Relaxed structures: Co on Si(110)

The contact is strained to fit the semiconductor's face, in one or more orientations, and the learned potential PET-MAD chose the terminations. DFT then relaxed each cell, with the semiconductor's middle held.

A periodic cell with two interfaces (Co106Si104), relaxed in r2SCAN:
210
Lattice="3.8464 5.4397 0 -11.5393 5.4397 0 -0.5123 0.3428 35.8864" pbc="T T T"
Si -5.77 2.72 0
Si -1.923 2.72 0
Si 1.923 2.72 0
Si -7.693 4.08 0
Si -3.846 4.08 0
Si 0 4.08 0
Si -5.77 8.159 0
Si -7.693 9.519 0
Si -1.923 1.36 1.923
Si -7.693 5.44 1.923
Si -3.846 5.44 1.923
Si 0 5.44 1.923
Si -9.616 6.8 1.923
Si -5.77 6.8 1.923
Si -1.923 6.8 1.923
Si -7.693 10.879 1.923
Si -1.923 2.72 3.846
Si -7.693 4.08 3.846
Si -3.846 4.08 3.846
Si 0 4.08 3.846
Si -9.616 8.159 3.846
Si -5.77 8.159 3.846
Si -1.923 8.159 3.846
Si -7.693 9.519 3.846
Si -1.911 1.259 5.625
Si -3.77 5.457 5.718
Si -0.062 5.507 5.731
Si -7.69 10.868 5.714
Si -7.721 5.417 5.807
Si -5.739 6.713 5.75
Si -1.92 6.917 5.832
Si -9.63 6.813 5.884
Si -1.762 2.53 7.524
Si -3.58 3.985 7.508
Si -5.69 2.958 7.743
Si -0.285 4.267 7.692
Si -7.792 9.743 7.761
Si -7.844 4.205 7.86
Si -5.134 7.485 7.875
Si 1.726 3.077 8
Si -9.745 6.007 8.278
Co -6.047 9.165 8.966
Si -3.813 5.938 9.218
Si -0.844 1.002 9.253
Co -4.337 3.699 9.588
Co -1.756 4.731 9.689
Si -6.472 4.25 9.887
Co -8.255 5.503 9.904
Co -8.714 9.624 9.889
Si 0.538 4.307 9.956
Si -6.598 7.112 9.971
Si -1.806 7.179 9.979
Co -10.203 7.424 9.975
Si -2.513 2.588 10.14
Co -4.205 8.033 10.358
Si -10.64 5.221 10.462
Co -5.101 5.604 11.033
Co 1.714 6.154 11.236
Co -6.483 8.751 11.551
Si -3.275 4.541 11.682
Si -0.753 5.453 11.691
Si -8.676 7.93 11.668
Si 0.023 1.717 11.837
Co -4.072 2.217 11.794
Si -8.118 4.222 11.947
Co -1.555 3.29 12.134
Co 0.993 3.868 12.118
Co -2.764 6.913 12.123
Si -5.633 3.691 12.226
Co -9.633 5.858 12.279
Co -7.142 6.32 12.265
Co -8.206 10.272 12.381
Si -5.028 7.291 12.522
Co -4.516 5.217 13.561
Co 0.41 6.074 13.602
Co -1.162 1.43 13.75
Co -2.05 5.362 13.741
Co -7.739 8.297 13.791
Co -6.872 4.352 13.938
Co -10.177 7.614 13.86
Co -5.427 9.152 13.867
Co -2.892 3.117 14.202
Co -0.363 3.776 14.234
Co -1.319 7.862 14.202
Co 2.042 4.491 14.348
Co -10.925 5.301 14.389
Co -8.475 6.012 14.421
Co -6.126 6.729 14.548
Co -3.656 7.381 14.46
Co -0.855 5.936 15.723
Co -5.602 4.55 15.843
Co -3.297 5.286 15.768
Co 1.51 6.583 15.776
Co 0.075 1.85 15.857
Co -8.986 7.95 15.905
Co -6.62 8.684 15.93
Co -8.067 3.871 15.971
Co -1.619 3.567 16.346
Co -3.962 2.883 16.41
Co 0.792 4.216 16.402
Co -8.335 10.39 16.439
Co -9.749 5.633 16.465
Co -7.302 6.25 16.529
Co -2.452 7.68 16.48
Co -4.879 6.966 16.554
Co -1.153 1.474 17.896
Co -2.075 5.538 17.856
Co 0.307 6.207 17.862
Co -10.255 7.582 17.929
Co -6.814 4.216 18.002
Co -4.441 4.872 17.955
Co -7.809 8.272 17.994
Co -5.388 8.987 18.065
Co -0.4 3.908 18.523
Co 2.004 4.549 18.51
Co -10.968 5.236 18.534
Co -5.089 2.529 18.609
Co -2.752 3.229 18.56
Co -8.546 5.913 18.556
Co -6.117 6.64 18.586
Co -3.631 7.34 18.589
Co 0.066 1.778 19.961
Co -0.891 5.869 20.003
Co 1.505 6.502 19.971
Co -9.05 7.916 20.004
Co -5.637 4.553 20.081
Co -3.249 5.234 20.05
Co -6.586 8.597 20.118
Co -8.018 3.855 20.171
Co 0.797 4.186 20.634
Co -9.732 5.559 20.649
Co -7.347 6.21 20.635
Co -4.872 6.929 20.602
Co -8.319 10.379 20.632
Co -1.586 3.48 20.735
Co -2.442 7.69 20.708
Co -3.915 2.889 20.787
Co 0.329 6.241 22.05
Co -10.308 7.49 22.016
Co -7.89 8.325 22.032
Co -1.089 1.495 22.069
Co -2.05 5.422 22.131
Co -4.475 4.796 22.205
Co -6.828 4.272 22.303
Co -5.384 8.963 22.275
Co -6.114 6.716 22.589
Co -3.696 7.173 22.646
Co 2.01 4.586 22.672
Co -7.057 10.598 22.718
Co -0.312 3.737 22.79
Co -8.495 6.035 22.83
Co -1.34 7.811 22.888
Co -2.812 3.173 23.139
Si -0.854 5.797 24.034
Si 1.632 6.488 24.035
Si -9.36 8.146 23.968
Si -3.381 5.412 24.165
Co -7.05 8.4 24.294
Co 0.167 1.638 24.448
Si -2.981 8.663 24.387
Si -9.173 4.434 24.481
Si -6.443 5.629 24.511
Si -8.249 10.247 24.645
Co -4.863 7.459 24.773
Si -4.382 2.864 24.931
Si -1.247 3.318 24.949
Co 0.788 4.406 24.938
Co -8.511 6.51 25.239
Co -2.359 6.847 25.709
Co -3.033 4.128 26.098
Co -5.709 4.116 26.283
Si -10.23 7.402 26.354
Si -6.682 7.565 26.388
Si -0.544 5.679 26.486
Si -4.452 6.089 26.476
Si -2.595 1.792 26.636
Co -8.433 9.025 26.58
Si -0.581 0.499 26.734
Si -7.613 5.236 26.743
Si -2.748 8.146 27.85
Si -4.491 4.394 28.205
Si 1.586 3.205 28.296
Si -2.443 3.24 28.443
Si -0.414 4.423 28.424
Si -7.148 9.149 28.51
Si -4.75 9.549 28.451
Si -2.455 7.167 30.032
Si -6.437 7.28 30.019
Si -8.054 11.066 30.006
Si -2.348 1.623 30.147
Si -8.204 5.731 30.133
Si -4.462 5.875 30.071
Si -10.08 7.128 30.119
Si -0.51 5.86 30.209
Si -6.282 3.063 32.04
Si -2.436 3.063 32.04
Si 1.411 3.063 32.04
Si -8.205 4.423 32.04
Si -4.359 4.423 32.04
Si -0.512 4.423 32.04
Si -6.282 8.502 32.04
Si -8.205 9.862 32.04
Si -0.512 0.343 33.963
Si -2.436 1.703 33.963
Si -8.205 5.783 33.963
Si -4.359 5.783 33.963
Si -0.512 5.783 33.963
Si -10.128 7.142 33.963
Si -6.282 7.142 33.963
Si -2.436 7.142 33.963

A periodic cell with two interfaces (Co115Si112), relaxed in r2SCAN:
227
Lattice="3.8464 5.4397 0 -11.5393 5.4397 0 -1.3549 -0.2135 40.3162" pbc="T T T"
Si -5.77 2.72 0
Si -1.923 2.72 0
Si 1.923 2.72 0
Si -7.693 4.08 0
Si -3.846 4.08 0
Si 0 4.08 0
Si -5.77 8.159 0
Si -7.693 9.519 0
Si -1.923 1.36 1.923
Si -11.539 5.44 1.923
Si -7.693 5.44 1.923
Si -3.846 5.44 1.923
Si 0 5.44 1.923
Si -9.616 6.8 1.923
Si -5.77 6.8 1.923
Si -1.923 6.8 1.923
Si -5.77 2.72 3.846
Si -1.923 2.72 3.846
Si -7.693 4.08 3.846
Si -3.846 4.08 3.846
Si 0 4.08 3.846
Si -9.616 8.159 3.846
Si -5.77 8.159 3.846
Si -7.693 9.519 3.846
Si -9.618 6.782 5.747
Si -1.921 1.371 5.799
Si -11.546 5.43 5.756
Si -7.676 5.446 5.761
Si -3.828 5.434 5.787
Si 0.001 5.442 5.764
Si -5.744 6.798 5.77
Si -1.914 6.81 5.779
Si -7.684 9.449 7.626
Si -5.754 2.705 7.726
Si -7.644 4.104 7.68
Si -3.83 4.113 7.747
Si -0.008 4.086 7.685
Si -9.634 8.125 7.667
Si -5.71 8.153 7.699
Si -1.926 2.719 7.76
Si -11.589 5.352 9.518
Si -9.659 6.703 9.547
Si -7.646 5.458 9.606
Si -0.081 5.469 9.592
Si -1.928 1.325 9.688
Si -5.732 6.855 9.671
Si -1.92 6.964 9.796
Si -4.054 5.173 9.866
Si -4.917 3.28 11.16
Co -3.682 6.841 11.31
Si -9.744 8.068 11.432
Si -7.803 9.44 11.436
Si -7.541 4.022 11.451
Si -0.087 4.054 11.469
Si -5.738 8.235 11.648
Si -1.862 2.169 11.954
Si -3.785 5.043 12.882
Co -3.823 2.561 13.035
Si -0.762 0.124 13.061
Co -5.966 4.057 13.082
Co -1.69 4.137 13.114
Si 0.39 5.71 13.075
Si -7.512 5.843 13.143
Co -5.372 6.636 13.147
Si -2.14 7.06 13.062
Si -9.954 6.658 13.3
Co -1.427 1.98 14.585
Co 1.78 4.954 14.938
Co -11.179 5.635 15.049
Co -2.355 5.733 14.975
Co -3.987 7.516 14.969
Co 1.066 2.571 15.121
Co -5.488 2.751 15.091
Si -3.133 3.528 15.073
Si -0.55 4.254 15.08
Si -7.153 4.437 15.138
Co -4.827 5.163 15.079
Co -8.729 6.192 15.095
Co -6.448 6.949 15.134
Co -8.12 8.669 15.077
Co -5.715 9.239 15.114
Co 0.054 6.615 15.163
Co -1.071 0.438 16.932
Co -0.386 2.77 17.023
Co -3.754 6.143 17.01
Co -7.089 9.59 17.039
Co -2.743 2.112 17.062
Co -6.892 3.097 17.122
Co -4.47 3.772 17.112
Co -2.041 4.474 17.11
Co -8.549 4.821 17.136
Co 0.398 5.152 17.109
Co -6.155 5.483 17.126
Co -10.196 6.532 17.058
Co -1.38 6.806 17.063
Co -7.827 7.224 17.103
Co -5.408 7.847 17.075
Co -9.454 8.935 17.062
Co -1.367 1.813 19.048
Co 0.062 6.582 19.041
Co 1.03 2.501 19.061
Co -5.479 2.82 19.083
Co -3.066 3.503 19.08
Co -0.654 4.192 19.054
Co -7.153 4.514 19.146
Co 1.764 4.895 19.068
Co -4.752 5.211 19.091
Co -11.233 5.559 19.052
Co -2.355 5.874 19.082
Co -8.829 6.23 19.131
Co -6.425 6.909 19.109
Co -4.025 7.575 19.097
Co -8.1 8.615 19.119
Co -5.708 9.287 19.114
Co -1.076 0.406 21.081
Co -2.764 2.096 21.09
Co -0.365 2.779 21.082
Co -6.861 3.106 21.139
Co -4.462 3.79 21.117
Co -2.045 4.48 21.113
Co 0.36 5.162 21.061
Co -6.143 5.494 21.132
Co -3.737 6.173 21.134
Co -10.224 6.514 21.081
Co -1.328 6.847 21.112
Co -7.823 7.196 21.14
Co -5.418 7.868 21.122
Co -9.498 8.9 21.062
Co -7.102 9.578 21.12
Co -8.542 4.813 21.158
Co -1.377 1.813 23.092
Co 1.046 2.49 23.069
Co -5.467 2.817 23.134
Co -3.063 3.507 23.088
Co -0.649 4.198 23.091
Co 1.754 4.853 23.059
Co -4.742 5.212 23.125
Co -11.221 5.55 23.146
Co -2.341 5.893 23.118
Co 0.07 6.569 23.092
Co -5.713 9.267 23.135
Co -7.152 4.523 23.167
Co -8.835 6.208 23.164
Co -6.439 6.902 23.155
Co -4.03 7.589 23.157
Co -8.123 8.598 23.167
Co -1.111 0.387 25.034
Co -0.343 2.765 25.048
Co -2.791 2.13 25.146
Co -4.455 3.792 25.13
Co -2.029 4.459 25.13
Co 0.377 5.174 25.082
Co -6.147 5.47 25.15
Co -3.707 6.17 25.126
Co -10.219 6.54 25.133
Co -9.529 8.9 25.138
Co -7.089 9.559 25.15
Co -6.863 3.071 25.201
Co -8.562 4.783 25.232
Co -1.293 6.846 25.165
Co -7.811 7.177 25.209
Co -5.416 7.845 25.209
Co -1.319 1.877 27.004
Co -0.555 4.161 27.07
Si -4.741 5.19 27.12
Co -11.318 5.591 27.057
Co -2.281 5.897 27.085
Co -8.225 8.602 27.114
Co -5.385 2.795 27.161
Co -3.018 3.59 27.196
Co -7.119 4.445 27.175
Si 1.805 4.947 27.234
Co -8.909 6.167 27.207
Co 0.17 6.534 27.161
Co -6.487 6.833 27.242
Co -4.048 7.52 27.214
Co -5.819 9.212 27.238
Si -10.477 7.883 27.38
Si -8.454 4.739 28.948
Si -3.973 2.53 28.961
Si -1.547 3.303 29.018
Si -7.013 8.414 29.09
Co -1.606 0.884 29.184
Si -6.414 3.281 29.186
Co 0.649 4.261 29.192
Co -10.68 5.249 29.28
Co -9.152 7.447 29.323
Si -8.778 9.783 30.244
Si 0.258 1.839 30.263
Si -3.283 6.638 30.509
Si -3.314 1.049 30.639
Si -5.317 5.147 30.593
Si -1.405 5.092 30.675
Si -7.1 6.728 30.767
Si -9.209 5.595 30.975
Si -3.285 2.428 32.607
Si 0.515 2.519 32.554
Si -5.191 3.852 32.591
Si -3.283 7.929 32.563
Si -9.04 9.267 32.567
Si -1.412 3.866 32.676
Si -9.019 3.95 32.69
Si -7.074 8.003 32.73
Si -5.177 5.197 34.535
Si 2.494 5.208 34.501
Si -10.986 6.594 34.505
Si -3.288 6.605 34.532
Si -3.279 1.128 34.556
Si -1.375 5.24 34.567
Si -9.027 5.27 34.599
Si -7.075 6.577 34.577
Si -3.278 2.506 36.47
Si 0.568 2.506 36.47
Si -9.048 3.866 36.47
Si -5.201 3.866 36.47
Si -1.355 3.866 36.47
Si -7.125 7.946 36.47
Si -3.278 7.946 36.47
Si -9.048 9.306 36.47
Si -3.278 1.146 38.393
Si -9.048 5.226 38.393
Si -5.201 5.226 38.393
Si -1.355 5.226 38.393
Si 2.492 5.226 38.393
Si -10.971 6.586 38.393
Si -7.125 6.586 38.393
Si -3.278 6.586 38.393
